Relaxed point defects in Cu2Al2SeS3 (C2)

Each is one defect in a periodic cell, named by the atoms that it adds and removes. Nearby atoms may have rearranged, and its site needn't be the most stable one. Unless it was free, the lattice is the bulk crystal's, which may come from another functional.

One S vacancy (Al12Cu12S17Se6, charge +2), loosely relaxed in r2SCAN:
47
Lattice="-3.5365 8.0472 -4.7996 3.5365 8.0472 4.7996 4.7985 0 -9.6074" pbc="T T T"
S 2.445 4.065 -10.886
Cu 0.293 7.656 -10.019
Se 4.665 6.764 -9.557
Se 4.767 12.075 -9.649
Cu 2.955 5.13 -8.931
Al 5.117 3.528 -8.52
Cu 3.04 11.062 -8.406
S 1.257 6.657 -8.312
Al 5.436 8.163 -7.764
Al 5.335 13.468 -7.787
S 3.601 9.337 -7.183
S 3.584 14.797 -7.224
S 3.612 4.11 -7.02
Al 1.793 2.807 -6.632
Al 1.78 8.117 -6.644
Al 1.782 13.552 -6.592
S 0.062 9.465 -6.065
S 0.048 4.104 -5.971
S 6.018 6.831 -6.032
Cu -1.671 8.127 -5.51
Cu 4.228 10.752 -5.499
Cu 4.321 5.487 -5.355
Se 2.442 1.443 -4.798
Se 2.379 12.133 -4.776
Se 2.388 6.807 -4.748
Cu 6.467 8.085 -4.157
Cu 0.542 10.653 -4.182
Cu 0.484 5.467 -4.077
S -1.331 6.813 -3.652
S 4.81 9.548 -3.598
S 4.711 4.178 -3.525
Al 3.104 8.241 -2.975
Al 3.01 2.805 -2.946
Al 2.973 13.479 -2.908
S 1.171 4.039 -2.404
S 1.221 9.367 -2.408
S 1.204 14.794 -2.39
Al 0.179 7.414 -2.164
Al -0.627 2.725 -1.931
Al -0.599 13.547 -1.836
S 3.557 6.831 -1.239
Cu 1.771 5.434 -0.659
Cu 1.89 10.703 -0.66
Se -0.001 1.481 -0.001
Cu 4.131 8.029 0.625
S 2.44 4.142 1.199
S 2.364 9.422 1.165

One S vacancy (Al12Cu12S17Se6, charge -2), loosely relaxed in r2SCAN:
47
Lattice="-3.5365 8.0472 -4.7996 3.5365 8.0472 4.7996 4.7985 0 -9.6074" pbc="T T T"
S 2.487 9.437 -10.851
S 2.492 4.141 -10.774
Cu 0.723 8.085 -10.219
Se 4.745 12.166 -9.589
Se 4.721 6.68 -9.521
Se 4.798 1.593 -9.415
Cu 2.866 10.702 -8.972
S 1.221 6.785 -8.367
Cu 2.874 4.802 -8.293
Al 5.397 8.139 -7.761
Al 5.399 13.505 -7.727
Al 5.364 3.194 -7.489
S 3.599 9.425 -7.209
S 3.599 14.793 -7.209
Al 1.826 3.19 -6.931
Al 1.8 8.139 -6.659
Al 1.799 13.506 -6.691
Cu 4.325 4.809 -6.119
S 5.978 6.787 -6.051
S 0.044 9.475 -6.09
Cu -1.74 8.14 -5.364
Cu 4.331 10.701 -5.444
Se 2.398 1.593 -5.005
Se 2.476 6.676 -4.902
Se 2.452 12.167 -4.828
Cu 0.525 5.362 -4.204
Cu 6.474 8.084 -4.199
Cu 0.631 10.666 -4.193
S 4.704 4.141 -3.643
S -1.193 6.779 -3.555
S 4.707 9.432 -3.566
S -0.998 12.155 -3.585
Al 2.988 2.79 -3.044
Al 3.008 8.084 -3.027
Al 2.981 13.557 -2.937
S 1.2 4.051 -2.405
S 1.199 9.322 -2.407
S 1.2 14.889 -2.406
Al -0.581 13.558 -1.872
Al -0.59 2.79 -1.768
Al -0.612 8.089 -1.785
S 3.592 6.779 -1.255
S 3.394 12.153 -1.223
Cu 1.874 5.363 -0.605
Cu 1.764 10.662 -0.618
Cu 4.139 8.141 0.554
S 2.355 9.475 1.278

One S vacancy (Al12Cu12S17Se6, charge +1, atomic moments summing to 0.5 μB), loosely relaxed in r2SCAN:
47
Lattice="-3.5365 8.0472 -4.7996 3.5365 8.0472 4.7996 4.7985 0 -9.6074" pbc="T T T"
S 2.449 4.066 -10.889
Cu 0.269 7.645 -10.026
Se 4.769 12.089 -9.637
Se 4.64 6.782 -9.521
Cu 2.94 5.153 -8.923
Al 5.089 3.636 -8.614
Cu 3.032 11.081 -8.406
S 1.241 6.667 -8.312
Al 5.414 8.149 -7.756
Al 5.371 13.494 -7.795
S 3.604 9.368 -7.17
S 3.594 14.799 -7.235
S 3.603 4.079 -7.023
Al 1.783 2.79 -6.648
Al 1.795 8.126 -6.65
Al 1.795 13.565 -6.593
S 0.065 9.461 -6.065
S 0.048 4.089 -5.983
S 6.028 6.839 -6.014
Cu -1.666 8.11 -5.486
Cu 4.246 10.753 -5.468
Cu 4.334 5.469 -5.387
Se 2.429 1.438 -4.8
Se 2.406 6.793 -4.803
Se 2.388 12.141 -4.783
Cu 6.477 8.111 -4.152
Cu 0.542 10.676 -4.191
Cu 0.478 5.45 -4.113
S -1.321 6.832 -3.622
S 4.761 9.502 -3.58
S 4.698 4.182 -3.521
Al 3.003 8.213 -2.96
Al 3.001 2.795 -2.943
Al 2.969 13.475 -2.904
S 1.169 4.02 -2.414
S 1.182 9.429 -2.407
S 1.205 14.79 -2.378
Al 0.379 7.296 -2.196
Al -0.621 2.712 -1.923
Al -0.601 13.545 -1.833
S 3.575 6.82 -1.229
Cu 1.883 10.7 -0.655
Cu 1.781 5.424 -0.642
Se 0.013 1.501 0.019
Cu 4.112 8.023 0.639
S 2.443 4.14 1.213
S 2.348 9.416 1.176

One S vacancy (Al12Cu12S17Se6, charge -1, atomic moments summing to 0.6 μB), loosely relaxed in r2SCAN:
47
Lattice="-3.5365 8.0472 -4.7996 3.5365 8.0472 4.7996 4.7985 0 -9.6074" pbc="T T T"
S 2.45 9.484 -10.86
S 2.487 4.131 -10.751
Cu 0.743 8.054 -10.214
Se 4.802 12.156 -9.593
Se 4.708 6.69 -9.534
Se 4.786 1.56 -9.439
Cu 2.9 10.72 -8.978
S 1.256 6.731 -8.365
Cu 3.009 4.847 -8.321
Al 5.388 8.128 -7.756
Al 5.405 13.506 -7.714
Al 5.286 3.151 -7.555
S 3.598 9.426 -7.21
S 3.598 14.784 -7.208
Al 1.908 3.149 -6.864
Al 1.809 8.129 -6.662
Al 1.791 13.506 -6.705
Cu 4.193 4.853 -6.093
S 5.942 6.732 -6.051
S 0.047 9.462 -6.091
Cu -1.723 8.124 -5.367
Cu 4.296 10.72 -5.441
Se 2.412 1.56 -4.979
Se 2.488 6.689 -4.885
Se 2.394 12.157 -4.826
Cu 0.526 5.377 -4.192
Cu 6.453 8.055 -4.202
Cu 0.55 10.683 -4.174
S 4.709 4.131 -3.668
S 4.745 9.484 -3.559
S -1.096 12.167 -3.559
S -1.193 6.785 -3.545
Al 2.99 2.787 -3.03
Al 3.025 8.125 -3.015
Al 2.968 13.557 -2.959
S 1.199 4.049 -2.405
S 1.199 9.349 -2.405
S 1.199 14.883 -2.405
Al -0.569 13.557 -1.852
Al -0.593 2.787 -1.78
Al -0.629 8.126 -1.796
S 3.592 6.786 -1.265
S 3.494 12.168 -1.252
Cu 1.873 5.378 -0.618
Cu 1.85 10.682 -0.637
Cu 4.122 8.124 0.557
S 2.351 9.461 1.28

One S vacancy (Al12Cu12S17Se6, charge -3, atomic moments summing to 0.5 μB), loosely relaxed in r2SCAN:
47
Lattice="-3.5365 8.0472 -4.7996 3.5365 8.0472 4.7996 4.7985 0 -9.6074" pbc="T T T"
S 2.451 9.506 -10.922
S 2.513 4.134 -10.741
Cu 0.726 8.124 -10.232
Se 4.708 12.182 -9.592
Se 4.858 1.509 -9.499
Se 4.722 6.726 -9.539
Cu 2.846 10.679 -8.988
Cu 3.24 4.505 -8.366
S 1.19 6.84 -8.367
Al 5.4 8.152 -7.76
Al 5.293 3.274 -7.666
Al 5.395 13.488 -7.713
S 3.598 9.442 -7.21
S 3.598 14.797 -7.21
Al 1.906 3.277 -6.752
Al 1.797 8.151 -6.657
Al 1.802 13.488 -6.705
Cu 3.962 4.508 -6.055
S 6.005 6.838 -6.051
S 0.058 9.493 -6.068
Cu -1.688 8.081 -5.394
Cu 4.348 10.678 -5.43
Se 2.338 1.51 -4.919
Se 2.475 6.727 -4.877
Se 2.488 12.182 -4.825
Cu 0.537 5.387 -4.194
Cu 6.468 8.125 -4.189
Cu 0.666 10.695 -4.192
S 4.682 4.136 -3.677
S -0.981 12.177 -3.613
S -1.194 6.78 -3.531
S 4.745 9.508 -3.496
Al 2.984 2.781 -3.037
Al 3.034 8.144 -3.024
Al 3.007 13.568 -2.929
S 1.199 4.05 -2.405
S 1.199 9.355 -2.405
S 1.199 14.852 -2.405
Al -0.609 13.566 -1.881
Al -0.586 2.78 -1.772
Al -0.636 8.143 -1.786
S 3.592 6.78 -1.279
S 3.38 12.178 -1.199
Cu 1.862 5.388 -0.616
Cu 1.733 10.696 -0.618
Cu 4.086 8.081 0.584
S 2.34 9.493 1.257

One Se vacancy (Al12Cu12S18Se5, charge +2), relaxed in r2SCAN:
47
Lattice="-3.5365 8.0472 -4.7996 3.5365 8.0472 4.7996 4.7985 0 -9.6074" pbc="T T T"
S 2.402 9.341 -10.861
Cu 0.685 7.993 -10.172
Cu 2.915 5.398 -9.085
Cu 2.881 10.747 -9.118
S 1.231 6.764 -8.348
Al 5.332 8.177 -7.771
Al 5.307 13.585 -7.747
S 3.537 4.04 -7.334
S 3.558 9.456 -7.258
S 3.547 14.84 -7.185
Al 5.579 3.273 -6.963
Al 1.796 2.759 -6.65
Al 1.805 8.146 -6.634
Al 1.789 13.512 -6.632
S 6 6.784 -6.088
S 5.962 12.146 -6.12
S 0.06 4.096 -6.041
S 0.063 9.488 -5.999
Cu 4.321 5.263 -5.532
Cu -1.276 7.77 -5.5
Cu 4.252 10.724 -5.499
Se 2.399 1.414 -4.806
Se 2.4 6.721 -4.806
Se 2.4 12.131 -4.806
Cu 0.481 5.263 -4.075
Cu 6.077 7.772 -4.107
Cu 0.551 10.723 -4.109
S 4.741 4.094 -3.566
S 4.736 9.487 -3.61
S -1.2 6.78 -3.519
S -1.161 12.146 -3.489
Al 3.004 2.758 -2.961
Al 2.994 8.144 -2.975
Al 3.012 13.511 -2.978
Al -0.78 3.277 -2.652
S 1.253 14.837 -2.423
S 1.265 4.04 -2.272
S 1.243 9.455 -2.349
Al -0.509 13.585 -1.861
Al -0.531 8.175 -1.837
S 3.57 6.764 -1.259
Cu 1.884 5.4 -0.522
Cu 1.919 10.749 -0.489
Se 0 6.78 0.001
Se 0 12.178 0
Cu 4.116 7.993 0.565
S 2.399 9.343 1.253

One Se vacancy (Al12Cu12S18Se5, charge -2), loosely relaxed in r2SCAN:
47
Lattice="-3.5365 8.0472 -4.7996 3.5365 8.0472 4.7996 4.7985 0 -9.6074" pbc="T T T"
S 2.485 4.076 -10.872
S 2.514 9.464 -10.681
Cu 0.769 8.011 -10.262
Cu 2.929 5.285 -8.957
Cu 2.937 10.75 -8.845
S 1.22 6.751 -8.349
Al 5.551 2.446 -7.913
Al 5.413 8.139 -7.778
Al 5.415 13.516 -7.733
S 3.735 3.915 -7.28
S 3.613 14.804 -7.259
S 3.581 9.368 -7.131
Al 1.882 2.79 -6.685
Al 1.851 13.533 -6.66
Al 1.73 8.135 -6.614
S 0.099 4.093 -6.067
S 6.025 6.824 -6.021
S -0.087 9.422 -6.032
Cu 4.336 5.313 -5.528
Cu 4.339 10.717 -5.416
Cu -2.399 8.994 -4.86
Se 2.405 1.413 -4.805
Se 2.394 6.708 -4.802
Cu 6.955 8.829 -4.822
Se 2.413 12.134 -4.808
Cu 0.482 10.722 -4.203
Cu 0.442 5.318 -4.069
S -1.258 6.85 -3.606
S 4.881 9.413 -3.578
S 4.71 4.1 -3.542
Al 3.058 8.13 -2.993
Al 2.931 2.794 -2.924
Al 2.964 13.53 -2.949
S 1.221 9.379 -2.473
S 1.073 3.91 -2.324
S 1.22 14.821 -2.348
Al -0.623 8.152 -1.857
Al -0.575 13.55 -1.852
Al -0.672 2.36 -1.648
S 3.591 6.752 -1.262
Cu 1.879 5.287 -0.654
Cu 1.872 10.745 -0.746
Se -0.001 6.749 -0.016
Se 0.006 12.148 0.004
Cu 4.038 8.01 0.653
S 2.293 9.453 1.091
S 2.374 4.128 1.281

One Se vacancy (Al12Cu12S18Se5, charge +1, atomic moments summing to 0.5 μB), relaxed in r2SCAN:
47
Lattice="-3.5365 8.0472 -4.7996 3.5365 8.0472 4.7996 4.7985 0 -9.6074" pbc="T T T"
S 2.397 9.338 -10.888
Cu 0.686 7.991 -10.19
Cu 2.92 5.393 -9.067
Cu 2.87 10.757 -9.129
S 1.228 6.769 -8.355
Al 5.343 8.189 -7.781
Al 5.338 13.549 -7.732
S 3.556 4.032 -7.324
S 3.552 9.452 -7.266
S 3.557 14.809 -7.19
Al 5.655 3.389 -6.809
Al 1.828 2.767 -6.663
Al 1.808 8.14 -6.637
Al 1.782 13.505 -6.626
S 0.084 4.089 -6.07
S 6.009 6.807 -6.1
S 5.944 12.131 -6.085
S 0.06 9.469 -6.006
Cu 4.348 5.279 -5.519
Cu -1.288 7.757 -5.506
Cu 4.246 10.699 -5.487
Se 2.4 1.411 -4.805
Se 2.4 6.721 -4.805
Se 2.4 12.122 -4.805
Cu 0.453 5.279 -4.089
Cu 6.089 7.757 -4.103
Cu 0.554 10.7 -4.121
S 4.74 9.469 -3.602
S 4.717 4.089 -3.539
S -1.208 6.807 -3.509
S -1.145 12.131 -3.524
Al 2.992 8.139 -2.971
Al 3.019 13.505 -2.983
Al 2.972 2.767 -2.946
Al -0.854 3.389 -2.799
S 1.244 14.808 -2.418
S 1.245 4.032 -2.284
S 1.249 9.453 -2.342
Al -0.538 13.549 -1.877
Al -0.542 8.189 -1.827
S 3.572 6.769 -1.253
Cu 1.88 5.393 -0.541
Cu 1.931 10.758 -0.479
Se 0.001 6.781 -0.001
Se 0.001 12.169 0
Cu 4.115 7.991 0.581
S 2.403 9.338 1.28

One Se vacancy (Al12Cu12S18Se5, charge -1, atomic moments summing to 0.6 μB), loosely relaxed in r2SCAN:
47
Lattice="-3.5365 8.0472 -4.7996 3.5365 8.0472 4.7996 4.7985 0 -9.6074" pbc="T T T"
S 2.498 4.048 -10.854
S 2.501 9.449 -10.782
Cu 0.764 8.013 -10.256
Cu 2.912 5.294 -8.95
Cu 2.907 10.724 -8.911
S 1.205 6.758 -8.346
Al 5.464 2.48 -7.945
Al 5.377 8.137 -7.778
Al 5.426 13.498 -7.742
S 3.728 3.943 -7.266
S 3.633 14.796 -7.259
S 3.548 9.379 -7.162
Al 1.874 2.798 -6.673
Al 1.859 13.529 -6.661
Al 1.712 8.136 -6.606
S 0.094 4.099 -6.059
S 6.055 6.876 -6
S -0.115 9.435 -6.015
Cu 4.353 5.351 -5.51
Cu 4.32 10.699 -5.429
Cu -2.402 8.924 -4.977
Se 2.403 1.411 -4.802
Se 2.397 6.718 -4.803
Se 2.409 12.131 -4.804
Cu 7.023 8.789 -4.705
Cu 0.5 10.704 -4.185
Cu 0.431 5.357 -4.092
S -1.272 6.888 -3.616
S 4.907 9.427 -3.591
S 4.714 4.102 -3.549
Al 3.079 8.13 -2.997
Al 2.935 2.803 -2.934
Al 2.952 13.531 -2.944
S 1.252 9.381 -2.443
S 1.077 3.943 -2.343
S 1.186 14.811 -2.341
Al -0.581 8.135 -1.841
Al -0.598 13.517 -1.849
Al -0.616 2.425 -1.639
S 3.605 6.758 -1.26
Cu 1.898 5.292 -0.663
Cu 1.9 10.722 -0.692
Se 0.004 6.732 -0.005
Se 0.006 12.118 0.003
Cu 4.04 8.012 0.652
S 2.303 9.445 1.177
S 2.342 4.081 1.258

One Se vacancy (Al12Cu12S18Se5, charge -3, atomic moments summing to 0.5 μB), loosely relaxed in r2SCAN:
47
Lattice="-3.5365 8.0472 -4.7996 3.5365 8.0472 4.7996 4.7985 0 -9.6074" pbc="T T T"
S 2.543 4.062 -10.895
S 2.489 9.428 -10.691
Cu 0.758 7.979 -10.241
Se 4.815 6.74 -9.579
Se 4.796 12.148 -9.607
Cu 2.929 5.273 -8.959
Cu 2.942 10.73 -8.876
S 1.22 6.736 -8.332
Al 5.274 2.267 -7.952
Al 5.468 8.155 -7.749
Al 5.417 13.512 -7.725
S 3.689 3.98 -7.206
S 3.636 9.383 -7.153
S 3.599 14.752 -7.215
Al 1.862 2.804 -6.654
Al 1.77 8.172 -6.637
Al 1.847 13.488 -6.637
S 0.075 4.103 -6.05
S -0.062 9.421 -6.051
S 6.084 6.852 -6.001
Cu 4.366 5.378 -5.498
Cu 4.451 10.649 -5.409
Cu -2.474 9.16 -5.167
Se 2.404 1.41 -4.789
Se 2.423 6.766 -4.807
Se 2.433 12.077 -4.798
Cu 7.059 9.104 -4.634
Cu 0.459 10.731 -4.204
Cu 0.475 5.403 -4.126
S -1.248 6.831 -3.569
S 4.725 4.089 -3.543
S 4.844 9.411 -3.51
Al 2.961 13.508 -2.955
Al 2.928 2.802 -2.917
Al 3.028 8.142 -2.941
S 1.171 9.366 -2.462
S 1.117 4.021 -2.413
S 1.195 14.759 -2.374
Al -0.619 13.485 -1.898
Al -0.636 8.116 -1.814
Al -0.549 2.369 -1.728
S 3.589 6.714 -1.246
Cu 1.847 10.75 -0.767
Cu 1.882 5.248 -0.615
Cu 4.049 7.991 0.65
S 2.315 9.455 1.047
S 2.265 4.012 1.292

One Al vacancy (Al11Cu12S18Se6, charge -3), relaxed in r2SCAN:
47
Lattice="-3.5365 8.0472 -4.7996 3.5365 8.0472 4.7996 4.7985 0 -9.6074" pbc="T T T"
S 2.473 4.118 -10.895
S 2.438 9.475 -10.866
Cu 0.812 8.053 -10.258
Se 4.762 12.17 -9.62
Se 4.826 1.532 -9.5
Cu 2.915 10.632 -8.998
Cu 2.875 5.321 -8.933
S 1.184 6.803 -8.348
Al 5.398 8.105 -7.77
Al 5.402 13.538 -7.794
S 3.579 4.033 -7.238
S 3.624 9.403 -7.178
S 3.597 14.801 -7.23
Al 1.852 2.888 -6.661
Al 1.824 13.526 -6.667
Al 1.801 8.167 -6.649
S 5.983 6.759 -6.056
S 0.066 9.484 -6.042
Cu 4.241 5.286 -5.502
Cu -1.761 8.136 -5.413
Cu 4.342 10.723 -5.429
Se 2.387 1.428 -4.812
Se 2.402 6.792 -4.8
Se 2.45 12.161 -4.817
Cu 6.537 8.114 -4.26
Cu 0.507 5.361 -4.171
Cu 0.524 10.772 -4.137
S 4.756 4.094 -3.559
S -1.181 6.807 -3.553
S 4.745 9.473 -3.532
Al 2.988 2.793 -2.964
Al 2.986 8.184 -2.96
Al 2.981 13.538 -2.943
S 1.195 4.049 -2.413
S 1.178 9.398 -2.398
S 1.212 14.811 -2.379
Al -0.608 13.479 -1.962
Al -0.561 2.698 -1.764
Al -0.691 8.194 -1.768
S 3.61 6.797 -1.271
S 3.531 12.142 -1.241
Cu 1.955 5.326 -0.606
Cu 1.815 10.717 -0.634
Se 0.017 6.736 -0.009
Cu 4.056 8.046 0.638
S 2.376 4.1 1.227
S 2.324 9.462 1.235

One Al vacancy (Al11Cu12S18Se6, charge -2, atomic moments summing to 0.8 μB), relaxed in r2SCAN:
47
Lattice="-3.5365 8.0472 -4.7996 3.5365 8.0472 4.7996 4.7985 0 -9.6074" pbc="T T T"
S 2.464 4.121 -10.877
S 2.445 9.485 -10.878
Cu 0.828 8.076 -10.251
Se 4.766 12.156 -9.622
Se 4.797 1.497 -9.493
Cu 2.905 10.642 -9.003
Cu 2.887 5.336 -8.921
S 1.185 6.793 -8.36
Al 5.401 8.119 -7.777
Al 5.401 13.526 -7.795
S 3.6 4.045 -7.246
S 3.615 9.402 -7.187
S 3.603 14.797 -7.212
Al 1.86 2.882 -6.667
Al 1.8 8.156 -6.651
Al 1.814 13.532 -6.655
S 5.995 6.758 -6.066
S 0.01 4.09 -6.038
S 0.055 9.471 -6.042
Cu 4.245 5.301 -5.504
Cu -1.774 8.134 -5.413
Cu 4.33 10.722 -5.435
Se 2.395 1.432 -4.815
Se 2.399 6.777 -4.801
Se 2.442 12.155 -4.815
Cu 6.525 8.078 -4.25
Cu 0.502 5.358 -4.164
Cu 0.526 10.776 -4.153
S 4.752 4.102 -3.555
S -1.189 6.803 -3.555
S 4.748 9.471 -3.541
Al 2.985 2.794 -2.962
Al 2.983 8.183 -2.961
Al 2.981 13.526 -2.938
S 1.196 4.053 -2.399
S 1.178 9.406 -2.406
S 1.214 14.814 -2.384
Al -0.595 13.467 -1.957
Al -0.567 2.721 -1.76
Al -0.683 8.193 -1.783
S 3.604 6.807 -1.264
Cu 1.948 5.34 -0.597
Cu 1.826 10.71 -0.636
Se 0.017 6.745 -0.012
Cu 4.06 8.058 0.638
S 2.377 4.101 1.213
S 2.334 9.472 1.249

One interstitial S atom (Al12Cu12S19Se6, charge -2), loosely relaxed in r2SCAN:
49
Lattice="-3.5365 8.0472 -4.7996 3.5365 8.0472 4.7996 4.7985 0 -9.6074" pbc="T T T"
S 2.526 4.055 -10.897
S 2.407 9.54 -10.775
Cu 0.772 8.011 -10.137
Se 4.638 6.836 -9.576
Cu 2.862 5.264 -8.957
Cu 2.837 10.914 -8.914
S 1.148 6.647 -8.317
Al 5.367 8.19 -7.771
Al 5.614 13.485 -7.81
Al 5.349 2.798 -7.719
S 3.535 9.429 -7.276
S 3.523 3.981 -7.194
S 3.946 14.722 -7.164
Al 1.753 8.115 -6.698
Al 1.699 2.652 -6.636
S 5.996 6.75 -6.132
S 0.079 9.513 -6.084
Cu 3.988 11.094 -5.83
S 0.123 4.174 -5.727
Cu 4.196 5.414 -5.543
Cu -1.581 7.98 -5.545
Se 2.088 12.553 -5.191
Se 2.426 6.953 -4.776
Se 2.426 1.422 -4.693
Cu 6.91 7.762 -4.339
Cu 0.519 10.899 -4.276
Cu 0.643 5.506 -4.016
S 4.704 4.354 -3.59
S -1.087 6.892 -3.557
S 3.863 10.82 -3.595
Al 3.066 2.918 -2.955
S 5.216 8.338 -2.958
Al 2.99 8.486 -2.957
Al 3.074 13.041 -3.029
S 1.074 9.596 -2.412
S 1.319 14.63 -2.433
S 1.22 4.078 -2.33
Al 5.167 6.171 -2.063
Al -0.542 13.531 -1.869
Al -0.533 2.751 -1.849
Al -0.638 8.258 -1.81
S 3.17 6.917 -1.18
Cu 1.923 10.758 -0.598
Cu 1.69 5.376 -0.515
Se 0.135 1.419 -0.018
Se 0.016 12.156 0
Cu 4.07 7.944 0.666
S 2.276 4.113 1.275
S 2.365 9.438 1.261

One interstitial S atom (Al12Cu12S19Se6, charge -1, atomic moments summing to 0.8 μB), relaxed in r2SCAN:
49
Lattice="-3.5365 8.0472 -4.7996 3.5365 8.0472 4.7996 4.7985 0 -9.6074" pbc="T T T"
S 2.524 4.063 -10.889
S 2.408 9.54 -10.76
Cu 0.76 8.014 -10.145
Se 4.656 6.828 -9.574
Cu 2.87 5.287 -8.948
Cu 2.845 10.908 -8.901
S 1.149 6.653 -8.329
Al 5.38 8.189 -7.773
Al 5.612 13.488 -7.81
Al 5.366 2.792 -7.713
S 3.542 9.427 -7.268
S 3.539 3.982 -7.204
S 3.929 14.732 -7.169
Al 1.746 8.115 -6.705
Al 1.727 2.661 -6.641
S 5.996 6.757 -6.122
S 0.076 9.512 -6.089
Cu 3.971 11.104 -5.812
S 0.136 4.163 -5.738
Cu 4.203 5.411 -5.548
Cu -1.58 7.978 -5.541
Se 2.081 12.539 -5.176
Se 2.421 6.929 -4.794
Se 2.424 1.416 -4.699
Cu 6.881 7.799 -4.324
Cu 0.516 10.885 -4.272
Cu 0.636 5.499 -4.023
S 4.708 4.349 -3.595
S -1.089 6.892 -3.552
S 3.849 10.839 -3.592
Al 3.061 2.913 -2.964
S 5.192 8.349 -2.965
Al 2.952 8.44 -2.973
Al 3.07 13.072 -3.01
S 1.075 9.589 -2.403
S 1.317 14.638 -2.434
S 1.219 4.082 -2.336
Al 5.176 6.152 -2.085
Al -0.534 2.753 -1.854
Al -0.538 13.532 -1.863
Al -0.641 8.255 -1.801
S 3.19 6.9 -1.179
Cu 1.926 10.771 -0.599
Cu 1.693 5.368 -0.515
Se 0.138 1.416 -0.02
Se 0.019 12.157 0.004
Cu 4.072 7.949 0.662
S 2.292 4.113 1.278
S 2.37 9.441 1.255

One interstitial Se atom (Al12Cu12S18Se7, charge -2), loosely relaxed in r2SCAN:
49
Lattice="-3.5365 8.0472 -4.7996 3.5365 8.0472 4.7996 4.7985 0 -9.6074" pbc="T T T"
S 2.541 4.08 -10.917
S 2.403 9.543 -10.765
Cu 0.785 7.996 -10.149
Se 4.629 6.82 -9.574
Cu 2.852 5.258 -8.945
Cu 2.849 10.925 -8.905
S 1.149 6.657 -8.312
Al 5.368 8.179 -7.777
Al 5.633 13.501 -7.832
Al 5.355 2.796 -7.713
S 3.536 9.416 -7.293
S 3.542 3.993 -7.179
S 3.958 14.707 -7.169
Al 1.758 8.118 -6.691
Al 1.729 2.681 -6.566
S 6.005 6.758 -6.127
S 0.089 9.517 -6.073
Cu 3.957 11.221 -6.019
S 0.115 4.19 -5.72
Cu 4.208 5.43 -5.541
Cu -1.584 8.005 -5.543
Se 2.066 12.572 -5.192
Se 2.426 6.939 -4.777
Se 2.434 1.401 -4.672
Cu 6.888 7.778 -4.323
Cu 0.526 10.889 -4.262
Cu 0.643 5.506 -4.004
Se 3.914 10.789 -3.663
S 4.7 4.346 -3.599
S -1.074 6.911 -3.567
Al 3.065 13.085 -3.023
Al 3.071 2.912 -2.945
S 5.201 8.279 -2.923
Al 2.971 8.424 -2.925
S 1.072 9.578 -2.396
S 1.313 14.646 -2.425
S 1.221 4.066 -2.333
Al 5.155 6.147 -2.07
Al -0.537 2.748 -1.853
Al -0.543 13.532 -1.868
Al -0.647 8.256 -1.799
S 3.148 6.882 -1.161
Cu 1.929 10.758 -0.603
Cu 1.667 5.344 -0.504
Se 0.12 1.424 -0.012
Se 0.025 12.157 -0.008
Cu 4.054 7.94 0.665
S 2.285 4.104 1.282
S 2.359 9.437 1.258

One interstitial Se atom (Al12Cu12S18Se7, charge -1, atomic moments summing to 0.7 μB), loosely relaxed in r2SCAN:
49
Lattice="-3.5365 8.0472 -4.7996 3.5365 8.0472 4.7996 4.7985 0 -9.6074" pbc="T T T"
S 2.564 4.134 -10.899
S 2.406 9.545 -10.79
Cu 0.757 8.067 -10.157
Se 4.663 6.808 -9.576
Cu 2.858 10.933 -8.956
Cu 2.854 5.32 -8.926
S 1.185 6.774 -8.309
Al 5.369 8.19 -7.784
Al 5.627 13.502 -7.846
Al 5.34 2.804 -7.725
S 3.541 9.447 -7.336
S 3.516 4.002 -7.195
S 3.946 14.691 -7.121
Al 1.708 2.674 -6.675
Al 1.785 8.19 -6.641
S 5.968 6.765 -6.115
S 0.094 9.564 -6.045
Cu 4.048 11.224 -6.041
S 0.06 4.171 -5.929
Cu 4.224 5.361 -5.504
Cu -1.589 8.101 -5.48
Se 2.2 12.494 -4.971
Se 2.424 6.867 -4.8
Se 2.412 1.473 -4.702
Cu 6.872 7.725 -4.291
Cu 0.538 10.845 -4.173
Cu 0.592 5.433 -4.133
Se 3.978 10.368 -3.862
S -1.078 6.893 -3.59
S 4.741 4.336 -3.521
Al 3.056 2.929 -2.938
Al 2.954 8.25 -2.903
S 5.236 8.282 -2.86
Al 2.979 13.479 -2.933
S 1.19 4.084 -2.387
S 1.1 9.491 -2.38
S 1.205 14.809 -2.382
Al 5.231 6.054 -1.964
Al -0.548 2.76 -1.854
Al -0.588 13.546 -1.865
Al -0.655 8.227 -1.801
S 3.223 6.786 -1.107
Cu 1.904 10.748 -0.647
Cu 1.671 5.293 -0.521
Se 0.06 1.431 -0.002
Se 0.032 12.171 -0.029
Cu 4.045 8.034 0.627
S 2.337 9.477 1.243
S 2.296 4.091 1.285

One interstitial Al atom (Al13Cu12S18Se6, charge +3), relaxed in r2SCAN:
49
Lattice="-3.5365 8.0472 -4.7996 3.5365 8.0472 4.7996 4.7985 0 -9.6074" pbc="T T T"
S 2.497 4.068 -10.939
S 2.45 9.445 -10.797
Cu 0.755 8.021 -10.23
Se 4.803 6.743 -9.598
Se 4.792 12.125 -9.607
Al 2.873 2.766 -9.073
Cu 2.921 5.37 -8.984
Cu 2.932 10.714 -8.95
S 1.217 6.774 -8.372
Al 5.31 13.629 -7.884
Al 5.379 8.142 -7.771
Al 5.567 2.798 -7.669
S 3.548 3.954 -7.213
S 3.603 9.417 -7.202
S 3.564 14.836 -7.2
Al 1.794 8.168 -6.663
Al 1.79 13.513 -6.68
Al 1.663 2.78 -6.379
S -0.032 4.152 -6.01
S 5.996 6.797 -6.05
S 0.048 9.474 -6.019
Cu -1.456 7.871 -5.484
Cu 4.209 10.746 -5.455
Cu 4.33 5.432 -5.366
Se 2.388 6.743 -4.853
Se 2.385 12.153 -4.817
Se 2.418 1.351 -4.721
Cu 0.487 5.396 -4.17
Cu 6.443 8.068 -4.186
Cu 0.523 10.724 -4.163
S 4.768 4.086 -3.594
S -1.201 6.805 -3.523
S 4.71 9.515 -3.465
Al 2.846 8.035 -2.953
Al 2.978 13.54 -2.982
Al 3.03 2.796 -2.941
S 1.263 4.12 -2.437
S 1.184 9.426 -2.409
S 1.193 14.807 -2.415
Al -0.482 2.811 -2.095
Al -0.589 8.159 -1.802
Al -0.57 13.53 -1.83
S 3.591 6.782 -1.254
Cu 1.868 10.711 -0.652
Cu 1.893 5.376 -0.634
Se 0.016 1.496 -0.041
Cu 4.041 8.011 0.619
S 2.388 4.138 1.232
S 2.341 9.422 1.172
